Relaxed structures: Fd-3m Si(110) on I41/amd HfSiO4(101)

4 cells of Si(110) on 3 of HfSiO4(101), with [001] along [1-1-1]; the film is strained by +4.6% and −0.1% in the plane and −0.9% along its normal. The learned potential PET-MAD placed the film on the substrate, for up to three pairs of terminations. DFT then relaxed up to 6 Å on each side of the interface, with the rest of the substrate held and the rest of the film rigid, and the same atoms of each slab alone.

The interface (H8Hf30O120Si126), relaxed in r2SCAN+rVV10:
284
Lattice="5.5123 0 0 -0.6751 15.8135 0 0 0 60.48" pbc="T T F"
O -0.031 1.599 7.766
O 3.131 4.772 7.765
O 1.581 6.87 7.766
O 4.744 10.043 7.765
O 3.194 12.141 7.766
O 0.844 15.314 7.765
Hf 4.502 3.33 7.935
Hf 0.602 8.601 7.935
Hf 2.214 13.872 7.935
O 2.877 2.126 8.225
O 4.489 7.397 8.225
O 0.589 12.668 8.225
Si 0.278 0.205 8.506
Si 1.891 5.476 8.506
Si 3.503 10.747 8.506
O 0.549 4.485 8.583
O 2.162 9.757 8.583
O 3.774 15.028 8.583
Si 2.955 2.187 9.803
Si 4.567 7.458 9.803
Si 0.667 12.729 9.803
O 4.289 3.175 9.949
O 0.389 8.446 9.949
O 2.001 13.717 9.949
O 0.404 0.3 10.185
O 2.016 5.571 10.185
O 3.629 10.842 10.185
O 3.137 0.805 10.613
O 1.688 2.768 10.613
O 4.75 6.077 10.613
O 3.301 8.039 10.613
O 0.85 11.348 10.613
O 4.913 13.31 10.613
Hf 0.305 4.306 10.9
Hf 1.918 9.577 10.9
Hf 3.53 14.848 10.9
Hf 1.39 1.03 11.974
Hf 3.002 6.301 11.974
Hf 4.614 11.572 11.974
O -0.039 2.537 12.323
O 4.026 4.492 12.323
O 1.573 7.808 12.323
O 0.126 9.763 12.323
O 3.186 13.079 12.323
O 1.739 15.034 12.323
O 1.267 5.015 12.586
O 2.879 10.287 12.586
O 4.491 15.558 12.586
O 2.858 2.115 13.077
Si 4.162 3.079 13.097
O 4.47 7.386 13.077
Si 0.262 8.351 13.097
O 0.57 12.657 13.077
Si 1.875 13.622 13.097
O 1.097 0.812 14.219
Si 1.406 5.118 14.2
O 2.71 6.083 14.219
Si 3.018 10.39 14.2
O 4.322 11.354 14.219
Si 4.631 15.661 14.2
O 4.301 3.182 14.71
O 0.401 8.454 14.71
O 2.014 13.725 14.71
O 4.002 0.392 14.996
O 1.545 3.712 14.996
O 0.102 5.663 14.996
O 3.158 8.983 14.996
O 1.714 10.934 14.996
O 4.77 14.255 14.996
Hf 2.55 1.886 15.302
Hf 4.162 7.158 15.302
Hf 0.262 12.429 15.302
Hf 5.306 3.925 16.405
Hf 1.406 9.197 16.405
Hf 3.018 14.468 16.405
O 2.241 0.149 16.711
O 0.798 2.1 16.711
O 3.854 5.42 16.711
O 2.41 7.371 16.711
O -0.046 10.691 16.711
O 4.023 12.642 16.711
O 3.554 2.63 16.998
O 5.167 7.901 16.998
O 1.267 13.172 16.998
Si 0.937 0.693 17.508
O 1.246 5 17.488
Si 2.55 5.965 17.508
O 2.858 10.271 17.488
Si 4.162 11.236 17.508
O 4.47 15.542 17.488
Si 3.693 2.733 18.611
O 4.997 3.697 18.63
Si -0.207 8.004 18.611
O 1.097 8.969 18.63
Si 1.406 13.275 18.611
O 2.71 14.24 18.63
O 1.076 0.797 19.121
O 2.689 6.068 19.121
O 4.301 11.339 19.121
O 3.833 1.326 19.407
O 2.389 3.277 19.407
O -0.067 6.598 19.407
O 4.002 8.548 19.407
O 1.545 11.869 19.407
O 0.102 13.819 19.407
Hf 0.937 4.772 19.714
Hf 2.55 10.043 19.714
Hf 4.162 15.314 19.714
Hf 2.081 1.54 20.817
Hf 3.693 6.811 20.817
Hf -0.207 12.082 20.817
O 0.629 3.034 21.123
O 4.698 4.985 21.123
O 2.241 8.305 21.123
O 0.798 10.256 21.123
O 3.854 13.577 21.123
O 2.41 15.527 21.123
O 0.329 0.244 21.409
O 1.942 5.515 21.409
O 3.554 10.786 21.409
O 3.533 2.614 21.9
Si 4.837 3.579 21.919
O 5.146 7.885 21.9
Si 0.937 8.85 21.919
O 1.246 13.156 21.9
Si 2.55 14.121 21.919
Si 0.469 0.347 23.022
O 1.773 1.312 23.042
Si 2.081 5.618 23.022
O 3.385 6.583 23.042
Si 3.693 10.889 23.022
O 4.997 11.854 23.042
O 1.07 8.944 23.531
O 2.67 14.219 23.547
O 4.959 3.664 23.551
O 4.667 0.894 23.802
O 2.21 4.19 23.783
O 0.771 6.153 23.794
O 3.829 9.481 23.804
O 2.369 11.429 23.784
O -0.07 14.75 23.798
Hf 4.85 7.673 24.128
Hf 0.933 12.918 24.142
Hf 3.221 2.382 24.155
Hf 0.474 4.411 25.205
Hf 2.044 9.69 25.217
Hf 3.683 14.955 25.211
O 2.934 0.654 25.541
O 1.479 2.602 25.528
O 4.6 5.932 25.516
O 3.104 7.878 25.52
O 0.584 11.182 25.499
O 4.704 13.171 25.495
O 0.327 8.395 25.863
O 4.183 3.184 26.003
O 1.915 13.557 25.962
O 0.331 0.251 26.191
O 2.016 5.455 26.151
O 3.471 10.863 26.186
Si 3.295 6.472 26.291
Si 4.822 11.778 26.31
Si 1.651 1.217 26.363
O 1.755 9.538 27.441
O 3.402 14.738 27.435
O 0.303 4.186 27.54
Si 0.453 8.533 27.501
Si 4.505 3.21 27.61
Si 2.046 13.818 27.57
O 3.389 6.496 27.886
O 4.881 11.871 27.9
O 1.732 1.302 27.955
O 0.708 7.12 28.228
O 4.666 9.135 28.214
Hf 0.062 0.035 28.308
Hf 1.7 5.492 28.286
Hf 3.362 10.547 28.326
O 0.819 14.495 28.321
O 4.689 1.819 28.354
O 3.423 3.882 28.719
O 2.27 12.559 28.677
Si 3.362 3.37 30.383
Si 2.316 12.964 30.409
Si 3.408 15.096 30.544
Si 2.062 9.174 30.66
Si 2.67 1.171 30.807
Si 2.088 5.255 30.922
Si 3.462 11.016 30.988
Si 3.223 7.26 31.161
Si 4.989 3.136 32.299
Si 0.677 13.114 32.275
Si 1.01 1.251 32.455
Si 4.667 15.014 32.513
Si 5.005 7.177 32.598
Si 0.762 9.152 32.579
Si 0.689 5.141 32.698
Si 4.965 11.136 32.659
Si 3.705 3.182 34.346
Si 1.959 13.09 34.33
Si 2.442 1.196 34.395
Si 2.258 5.122 34.442
Si 3.49 7.161 34.43
Si 2.15 9.144 34.448
Si 3.423 11.159 34.429
Si 3.244 15.07 34.398
Si 1.048 1.233 36.314
Si 5.122 3.184 36.315
Si 0.879 5.186 36.314
Si 4.954 7.137 36.315
Si 0.71 9.139 36.314
Si 4.785 11.09 36.315
Si 0.541 13.093 36.314
Si 4.616 15.044 36.315
Si 2.451 1.207 38.218
Si 3.719 3.209 38.218
Si 2.282 5.16 38.218
Si 3.551 7.163 38.218
Si 2.113 9.114 38.218
Si 3.382 11.116 38.218
Si 1.944 13.067 38.218
Si 3.213 15.07 38.218
Si 1.048 1.233 40.122
Si 5.122 3.184 40.122
Si 0.879 5.186 40.122
Si 4.954 7.137 40.122
Si 0.71 9.139 40.122
Si 4.785 11.09 40.122
Si 0.541 13.093 40.122
Si 4.616 15.044 40.122
Si 2.451 1.207 42.025
Si 3.719 3.209 42.025
Si 2.282 5.16 42.025
Si 3.551 7.163 42.025
Si 2.113 9.114 42.025
Si 3.382 11.116 42.025
Si 1.944 13.067 42.025
Si 3.213 15.07 42.025
Si 1.048 1.233 43.929
Si 5.122 3.184 43.929
Si 0.879 5.186 43.929
Si 4.954 7.137 43.929
Si 0.71 9.139 43.929
Si 4.785 11.09 43.929
Si 0.541 13.093 43.929
Si 4.616 15.044 43.929
Si 2.451 1.207 45.832
Si 3.719 3.209 45.832
Si 2.282 5.16 45.832
Si 3.551 7.163 45.832
Si 2.113 9.114 45.832
Si 3.382 11.116 45.832
Si 1.944 13.067 45.832
Si 3.213 15.07 45.832
Si 1.047 1.236 47.731
Si 5.124 3.187 47.728
Si 0.878 5.189 47.731
Si 4.955 7.14 47.728
Si 0.709 9.143 47.731
Si 4.787 11.093 47.728
Si 0.54 13.096 47.731
Si 4.618 15.047 47.728
Si 2.458 1.212 49.624
Si 3.715 3.217 49.623
Si 2.29 5.165 49.624
Si 3.546 7.17 49.623
Si 2.121 9.119 49.624
Si 3.378 11.123 49.623
Si 1.952 13.072 49.624
Si 3.209 15.077 49.623
Si 1.026 1.254 51.491
Si 5.146 3.187 51.489
Si 0.857 5.207 51.491
Si 4.977 7.141 51.489
Si 0.689 9.161 51.491
Si 4.808 11.094 51.489
Si 0.52 13.114 51.491
Si 4.64 15.047 51.489
H 1.857 1.314 52.732
H 4.318 3.129 52.734
H 1.688 5.267 52.732
H 4.149 7.083 52.734
H 1.519 9.22 52.732
H 3.98 11.036 52.734
H 1.35 13.174 52.732
H 3.811 14.989 52.734

The strained slab of Fd-3m Si(110) alone (H8Si96), relaxed in r2SCAN+rVV10:
104
Lattice="5.5123 0 0 -0.6751 15.8135 0 0 0 35.84" pbc="T T F"
Si 2.378 1.157 6.802
Si 2.208 5.111 6.802
Si 2.04 9.064 6.803
Si 1.871 13.018 6.803
Si 3.38 3.16 7.45
Si 3.211 7.112 7.45
Si 3.042 11.066 7.45
Si 2.873 15.02 7.451
Si 1.09 1.247 8.783
Si 5.214 3.188 8.828
Si 0.92 5.201 8.783
Si 5.045 7.141 8.828
Si 0.752 9.154 8.783
Si 4.876 11.095 8.828
Si 0.583 13.107 8.783
Si 4.707 15.048 8.828
Si 2.453 1.217 10.708
Si 3.72 3.22 10.706
Si 2.284 5.169 10.707
Si 3.551 7.173 10.707
Si 2.115 9.123 10.708
Si 3.382 11.127 10.707
Si 1.947 13.077 10.708
Si 3.213 15.081 10.707
Si 1.057 1.243 12.616
Si 5.132 3.194 12.617
Si 0.888 5.196 12.616
Si 4.963 7.147 12.617
Si 0.72 9.149 12.616
Si 4.794 11.1 12.617
Si 0.551 13.103 12.616
Si 4.625 15.054 12.617
Si 2.46 1.217 14.52
Si 3.729 3.219 14.52
Si 2.291 5.17 14.52
Si 3.56 7.173 14.52
Si 2.123 9.124 14.52
Si 3.391 11.126 14.52
Si 1.954 13.077 14.52
Si 3.222 15.079 14.52
Si 1.057 1.243 16.424
Si 5.132 3.194 16.424
Si 0.888 5.196 16.424
Si 4.963 7.147 16.424
Si 0.72 9.149 16.424
Si 4.794 11.1 16.424
Si 0.551 13.103 16.424
Si 4.625 15.054 16.424
Si 2.46 1.217 18.327
Si 3.729 3.219 18.327
Si 2.291 5.17 18.327
Si 3.56 7.173 18.327
Si 2.123 9.124 18.327
Si 3.391 11.126 18.327
Si 1.954 13.077 18.327
Si 3.222 15.079 18.327
Si 1.057 1.243 20.231
Si 5.132 3.194 20.231
Si 0.888 5.196 20.231
Si 4.963 7.147 20.231
Si 0.72 9.149 20.231
Si 4.794 11.1 20.231
Si 0.551 13.103 20.231
Si 4.625 15.054 20.231
Si 2.46 1.217 22.134
Si 3.729 3.219 22.134
Si 2.291 5.17 22.134
Si 3.56 7.173 22.134
Si 2.123 9.124 22.134
Si 3.391 11.126 22.134
Si 1.954 13.077 22.134
Si 3.222 15.079 22.134
Si 1.056 1.246 24.033
Si 5.134 3.197 24.03
Si 0.887 5.199 24.033
Si 4.965 7.15 24.03
Si 0.719 9.152 24.033
Si 4.796 11.103 24.03
Si 0.55 13.106 24.033
Si 4.627 15.057 24.03
Si 2.468 1.222 25.926
Si 3.724 3.227 25.925
Si 2.299 5.175 25.926
Si 3.556 7.18 25.925
Si 2.13 9.129 25.926
Si 3.387 11.133 25.925
Si 1.961 13.082 25.926
Si 3.218 15.087 25.925
Si 1.036 1.264 27.793
Si 5.155 3.197 27.791
Si 0.867 5.217 27.793
Si 4.986 7.15 27.791
Si 0.698 9.171 27.793
Si 4.818 11.104 27.791
Si 0.529 13.124 27.793
Si 4.649 15.057 27.791
H 1.866 1.323 29.034
H 4.327 3.139 29.036
H 1.697 5.277 29.034
H 4.158 7.093 29.036
H 1.528 9.23 29.034
H 3.99 11.046 29.036
H 1.36 13.184 29.034
H 3.821 14.999 29.036
